Relaxed structures: Pm-3n W(100) on Fm-3m PbTe(100)

4 cells of W(100) on 5 of PbTe(100), with [001] along [01-3]; the film is strained by +2.1% and +2.1% in the plane and −1.0% along its normal. The learned potential PET-MAD placed the film on the substrate, for up to three pairs of terminations. DFT then relaxed up to 6 Å on each side of the interface, with the rest of the substrate held and the rest of the film rigid, and the same atoms of each slab alone.

The interface (Pb35Te35W80), relaxed in r2SCAN+rVV10:
150
Lattice="4.6017 9.2034 0 -9.2034 4.6017 0 0 0 46.08" pbc="T T F"
Te -2.306 2.303 6.562
Te -6.907 6.905 6.562
Te -2.306 6.905 6.562
Te 2.296 6.905 6.562
Te -2.306 11.506 6.562
Pb -0.006 0.011 6.712
Pb -4.607 4.613 6.712
Pb -0.006 4.613 6.712
Pb -4.607 9.214 6.712
Pb -0.006 9.214 6.712
Pb -2.298 2.302 9.684
Pb -6.9 6.903 9.684
Pb -2.298 6.903 9.684
Pb 2.304 6.903 9.684
Pb -2.298 11.505 9.684
Te -4.602 4.597 9.783
Te 0 4.597 9.783
Te -4.602 9.199 9.783
Te 0 9.199 9.783
Te -4.602 13.801 9.783
Pb 0 0 13.077
Te -2.301 2.301 13.077
Pb -4.602 4.602 13.077
Pb 0 4.602 13.077
Te -6.902 6.902 13.077
Te -2.301 6.902 13.077
Te 2.301 6.902 13.077
Pb -4.602 9.203 13.077
Pb 0 9.203 13.077
Te -2.301 11.504 13.077
Te 0 0 16.33
Pb -2.301 2.301 16.33
Te -4.602 4.602 16.33
Te 0 4.602 16.33
Pb -6.902 6.902 16.33
Pb -2.301 6.902 16.33
Pb 2.301 6.902 16.33
Te -4.602 9.203 16.33
Te 0 9.203 16.33
Pb -2.301 11.504 16.33
Pb 0 0 19.584
Te -2.301 2.301 19.584
Pb -4.602 4.602 19.584
Pb 0 4.602 19.584
Te -6.902 6.902 19.584
Te -2.301 6.902 19.584
Te 2.301 6.902 19.584
Pb -4.602 9.203 19.584
Pb 0 9.203 19.584
Te -2.301 11.504 19.584
Pb -2.295 2.367 22.702
Pb -6.89 6.919 22.712
Pb -2.266 6.918 22.722
Pb 2.327 6.903 22.726
Te -4.566 9.185 22.665
Te 0.022 9.181 22.745
Pb -2.26 11.521 22.686
Te -0.045 0.03 22.771
Te -4.612 4.606 22.827
Te 0.037 4.591 22.766
Pb -2.841 1.554 25.946
Pb -3.151 13.02 25.942
Pb -5.977 7.684 26.023
Pb -2.796 7.873 26.006
Te -5.047 10.622 26.092
Te -1.244 10.415 26.203
Te -1.054 5.34 26.293
Pb 1.455 7.505 26.639
Te 0.175 2.141 26.927
Te -4.604 4.577 26.982
W 0.494 4.876 28.512
W -4.224 7.129 28.509
W 2.785 9.64 28.498
W -1.819 11.928 28.535
W -2.414 4.915 28.648
W -1.295 7.229 28.626
W -5.865 9.539 28.632
W -0.146 9.528 28.618
W -4.753 11.839 28.62
W -3.555 2.611 28.716
W -8.177 4.859 28.748
W -6.981 7.25 28.759
W -0.711 2.656 29.647
W 1.609 7.227 29.585
W -3.003 9.516 29.562
W -5.37 4.94 29.667
W -3.002 3.773 31.032
W 1.622 4.362 31.033
W -0.654 5.493 30.99
W -2.98 6.644 31.002
W -5.264 7.789 31.033
W -0.683 8.368 31.001
W 3.907 8.942 31.022
W 1.627 10.081 31.01
W -5.298 10.673 30.997
W -0.702 11.233 31.006
W -2.991 12.372 31.038
W -7.609 6.077 31.07
W -2.994 9.517 32.139
W -0.696 2.627 32.198
W -5.293 4.912 32.219
W 1.618 7.222 32.171
W -3.563 2.617 33.487
W -8.165 4.918 33.487
W -2.415 4.918 33.488
W 0.462 4.919 33.488
W -7.016 7.219 33.488
W -4.139 7.22 33.488
W -1.262 7.219 33.487
W -5.864 9.52 33.487
W -0.114 9.52 33.488
W 2.763 9.521 33.488
W -4.715 11.82 33.488
W -1.839 11.822 33.488
W -0.686 2.615 34.714
W -5.288 4.916 34.714
W 1.615 7.217 34.714
W -2.987 9.518 34.714
W -2.986 3.771 35.968
W 1.606 4.348 35.984
W -0.672 5.488 35.983
W -7.588 6.072 35.968
W -2.996 6.649 35.984
W -5.274 7.789 35.983
W -0.685 8.373 35.968
W 3.907 8.95 35.984
W 1.628 10.09 35.983
W -5.287 10.673 35.968
W -0.695 11.25 35.984
W -2.973 12.391 35.983
W -0.687 2.618 37.227
W -5.289 4.919 37.227
W 1.614 7.22 37.227
W -2.988 9.521 37.227
W -3.564 2.61 38.376
W -8.165 4.911 38.376
W -2.407 4.928 38.377
W -7.009 7.229 38.377
W -1.263 7.212 38.376
W -5.865 9.513 38.376
W -0.106 9.53 38.377
W -4.708 11.831 38.377
W 0.465 4.922 38.607
W -4.136 7.223 38.607
W 2.766 9.524 38.607
W -1.836 11.825 38.607
W -0.686 2.623 39.575
W -5.288 4.924 39.575
W 1.615 7.225 39.575
W -2.987 9.526 39.575

The strained slab of Pm-3n W(100) alone (W80), relaxed in r2SCAN+rVV10:
80
Lattice="4.6017 9.2034 0 -9.2034 4.6017 0 0 0 24" pbc="T T F"
W 0.473 4.91 6.489
W -4.129 7.211 6.489
W 2.773 9.512 6.489
W -1.828 11.812 6.489
W -3.563 2.591 6.594
W -8.165 4.892 6.594
W -2.395 4.929 6.594
W -6.996 7.23 6.594
W -1.262 7.193 6.594
W -5.864 9.494 6.594
W -0.094 9.53 6.594
W -4.695 11.831 6.594
W -0.679 2.608 7.439
W -5.28 4.909 7.439
W 1.622 7.21 7.439
W -2.98 9.51 7.439
W -2.979 3.759 8.915
W 1.609 4.342 8.914
W -0.663 5.477 8.913
W -7.58 6.06 8.915
W -2.993 6.643 8.914
W -5.264 7.778 8.913
W -0.678 8.361 8.915
W 3.909 8.943 8.914
W 1.638 10.079 8.913
W -5.28 10.662 8.915
W -0.692 11.244 8.914
W -2.964 12.38 8.913
W -0.677 2.609 10.067
W -5.279 4.91 10.067
W 1.623 7.211 10.067
W -2.978 9.512 10.067
W -3.553 2.609 11.371
W -8.155 4.91 11.371
W -2.405 4.909 11.372
W 0.472 4.911 11.372
W -7.006 7.21 11.372
W -4.13 7.211 11.372
W -1.252 7.21 11.371
W -5.854 9.511 11.371
W -0.104 9.511 11.372
W 2.773 9.512 11.372
W -4.706 11.812 11.372
W -1.829 11.813 11.372
W -0.676 2.607 12.598
W -5.278 4.908 12.598
W 1.625 7.209 12.598
W -2.977 9.509 12.598
W -2.976 3.762 13.852
W 1.616 4.339 13.868
W -0.662 5.479 13.867
W -7.578 6.063 13.852
W -2.986 6.64 13.868
W -5.264 7.78 13.867
W -0.675 8.364 13.852
W 3.916 8.941 13.868
W 1.638 10.081 13.867
W -5.277 10.665 13.852
W -0.685 11.242 13.868
W -2.963 12.382 13.867
W -0.677 2.609 15.111
W -5.279 4.91 15.111
W 1.624 7.211 15.111
W -2.978 9.512 15.111
W -3.554 2.602 16.26
W -8.155 4.902 16.26
W -2.397 4.919 16.261
W -6.999 7.22 16.261
W -1.253 7.203 16.26
W -5.855 9.504 16.26
W -0.096 9.521 16.261
W -4.698 11.822 16.261
W 0.475 4.914 16.491
W -4.127 7.215 16.491
W 2.776 9.515 16.491
W -1.826 11.816 16.491
W -0.676 2.615 17.46
W -5.278 4.915 17.46
W 1.625 7.216 17.46
W -2.977 9.517 17.46

The interface (Pb35Te35W80), relaxed in r2SCAN+rVV10:
150
Lattice="4.6017 9.2034 0 -9.2034 4.6017 0 0 0 46.08" pbc="T T F"
Te -2.306 2.303 6.693
Te -6.907 6.905 6.693
Te -2.306 6.905 6.693
Te 2.296 6.905 6.693
Te -2.306 11.506 6.693
Pb -0.006 0.011 6.843
Pb -4.607 4.613 6.843
Pb -0.006 4.613 6.843
Pb -4.607 9.214 6.843
Pb -0.006 9.214 6.843
Pb -2.298 2.302 9.815
Pb -6.9 6.903 9.815
Pb -2.298 6.903 9.815
Pb 2.304 6.903 9.815
Pb -2.298 11.505 9.815
Te -4.602 4.597 9.915
Te 0 4.597 9.915
Te -4.602 9.199 9.915
Te 0 9.199 9.915
Te -4.602 13.801 9.915
Pb 0 0 13.208
Te -2.301 2.301 13.208
Pb -4.602 4.602 13.208
Pb 0 4.602 13.208
Te -6.902 6.902 13.208
Te -2.301 6.902 13.208
Te 2.301 6.902 13.208
Pb -4.602 9.203 13.208
Pb 0 9.203 13.208
Te -2.301 11.504 13.208
Te 0 0 16.462
Pb -2.301 2.301 16.462
Te -4.602 4.602 16.462
Te 0 4.602 16.462
Pb -6.902 6.902 16.462
Pb -2.301 6.902 16.462
Pb 2.301 6.902 16.462
Te -4.602 9.203 16.462
Te 0 9.203 16.462
Pb -2.301 11.504 16.462
Pb 0 0 19.716
Te -2.301 2.301 19.716
Pb -4.602 4.602 19.716
Pb 0 4.602 19.716
Te -6.902 6.902 19.716
Te -2.301 6.902 19.716
Te 2.301 6.902 19.716
Pb -4.602 9.203 19.716
Pb 0 9.203 19.716
Te -2.301 11.504 19.716
Pb -2.349 2.22 22.811
Te 0.001 4.616 22.842
Pb -6.913 6.826 22.829
Pb -2.304 6.839 22.828
Pb 2.304 6.773 22.759
Pb -2.291 11.445 22.816
Te -4.578 13.773 22.817
Te -4.587 9.173 22.939
Te -0.011 9.189 22.919
Te -4.599 4.586 22.98
Te -0.589 2.386 25.737
Te 2.389 7.806 25.78
Pb -2.451 4.918 26.73
Pb 0.889 5.097 26.773
Pb -5.026 9.812 26.766
Pb 1.332 10.442 26.938
Pb -4.15 13.554 26.933
Te -5.939 6.895 27.118
Te -1.505 7.832 27.129
Te -1.423 11.967 27.086
W -0.383 2.664 28.433
W -4.835 4.845 28.49
W 2.155 7.5 28.456
W -2.617 9.89 28.488
W -7.226 6.225 29.527
W -0.218 8.516 29.529
W -2.544 3.884 29.558
W 2.01 4.508 29.644
W -0.244 5.629 29.636
W -2.562 6.793 29.648
W -4.897 10.859 29.577
W -4.88 7.937 29.652
W 4.329 9.106 29.74
W 2.047 10.233 29.736
W -0.266 11.381 29.729
W -2.569 12.552 29.721
W -0.277 2.764 30.899
W -4.867 5.089 30.89
W 2.038 7.373 30.912
W -2.574 9.64 30.89
W -3.152 2.774 32.123
W -7.748 5.074 32.118
W -2.006 5.06 32.091
W 0.88 5.066 32.096
W -6.6 7.361 32.076
W -3.721 7.365 32.117
W -0.843 7.371 32.074
W -5.436 9.67 32.098
W 0.306 9.656 32.116
W -4.289 11.957 32.125
W -1.42 11.967 32.127
W 3.182 9.667 32.163
W -0.263 2.768 33.39
W -4.876 5.067 33.404
W 2.026 7.361 33.397
W -2.564 9.662 33.403
W -2.57 3.913 34.607
W 2.031 4.488 34.606
W -0.269 5.639 34.606
W -7.171 6.214 34.607
W -2.571 6.789 34.606
W -4.871 7.94 34.606
W -0.269 8.515 34.607
W 4.332 9.09 34.606
W 2.032 10.241 34.606
W -4.87 10.815 34.607
W -0.27 11.391 34.606
W -2.57 12.541 34.606
W -0.268 2.763 35.909
W -4.87 5.064 35.909
W 2.033 7.365 35.909
W -2.569 9.666 35.909
W -3.141 2.771 37.046
W -7.742 5.072 37.046
W -2 5.053 37.047
W -6.602 7.353 37.047
W -0.84 7.373 37.046
W -5.442 9.674 37.046
W 0.301 9.654 37.047
W -4.301 11.955 37.047
W 0.882 5.066 37.053
W -3.72 7.366 37.053
W 3.183 9.667 37.053
W -1.419 11.968 37.053
W -0.264 2.764 38.538
W -4.866 5.064 38.538
W 2.037 7.365 38.538
W -2.565 9.666 38.538
W 2.035 4.489 39.345
W -0.254 5.639 39.347
W -2.567 6.79 39.345
W -4.855 7.94 39.347
W 4.336 9.091 39.345
W 2.047 10.241 39.347
W -0.266 11.392 39.345
W -2.554 12.542 39.347
W -2.566 3.92 39.434
W -7.168 6.221 39.434
W -0.266 8.522 39.434
W -4.867 10.823 39.434

The strained slab of Pm-3n W(100) alone (W80), relaxed in r2SCAN+rVV10:
80
Lattice="4.6017 9.2034 0 -9.2034 4.6017 0 0 0 24" pbc="T T F"
W -0.274 2.752 6.54
W -4.876 5.051 6.54
W 2.027 7.351 6.54
W -2.574 9.653 6.54
W -2.573 3.9 7.551
W -7.175 6.201 7.551
W -0.273 8.502 7.551
W -4.874 10.803 7.551
W 2.029 4.474 7.702
W -0.271 5.624 7.701
W -2.573 6.775 7.702
W -4.872 7.925 7.701
W 4.33 9.076 7.702
W 2.03 10.226 7.701
W -0.272 11.377 7.702
W -2.571 12.527 7.701
W -0.273 2.749 8.896
W -4.875 5.05 8.896
W 2.028 7.351 8.896
W -2.574 9.651 8.896
W -3.147 2.753 10.105
W -2.001 5.045 10.105
W -7.749 5.054 10.105
W -6.603 7.346 10.105
W -0.846 7.355 10.105
W 0.3 9.646 10.105
W -5.448 9.656 10.105
W -4.302 11.947 10.105
W 0.877 5.05 10.154
W -3.724 7.35 10.153
W 3.178 9.651 10.153
W -1.424 11.952 10.153
W -0.273 2.748 11.434
W -4.874 5.049 11.434
W 2.028 7.35 11.434
W -2.574 9.651 11.434
W -2.574 3.899 12.62
W 2.027 4.474 12.62
W -0.273 5.625 12.62
W -7.176 6.2 12.62
W -2.575 6.775 12.62
W -4.875 7.926 12.62
W -0.273 8.501 12.62
W 4.327 9.076 12.62
W 2.028 10.227 12.62
W -4.875 10.802 12.62
W -0.274 11.377 12.62
W -2.574 12.527 12.62
W -0.273 2.749 13.922
W -4.874 5.05 13.922
W 2.028 7.351 13.922
W -2.574 9.652 13.922
W -3.145 2.757 15.059
W -2.004 5.039 15.06
W -7.747 5.058 15.059
W 0.877 5.052 15.066
W -6.606 7.34 15.06
W -3.724 7.352 15.066
W -0.844 7.359 15.059
W 0.297 9.64 15.06
W -5.446 9.66 15.059
W 3.178 9.653 15.066
W -4.305 11.941 15.06
W -1.423 11.954 15.066
W -0.269 2.75 16.551
W -4.87 5.051 16.551
W 2.032 7.351 16.551
W -2.569 9.652 16.551
W -2.571 3.906 17.447
W 2.031 4.475 17.358
W -0.258 5.625 17.36
W -7.173 6.207 17.447
W -2.571 6.776 17.358
W -4.86 7.926 17.36
W -0.27 8.508 17.447
W 4.331 9.077 17.358
W 2.043 10.227 17.36
W -4.872 10.809 17.447
W -0.27 11.378 17.358
W -2.559 12.528 17.36
